Relaxed crystal structures

Ga2Se3 (I41md), relaxed in r2SCAN:
{"group": "I4_1md", "cell": {"a": 7.122, "c": 11.105}, "sites": [["Ga", "8b", 0, 0.2327, 0], ["Se", "4a", 0, 0, 0.6246], ["Se", "8b", 0, 0.2474, 0.2177]]}
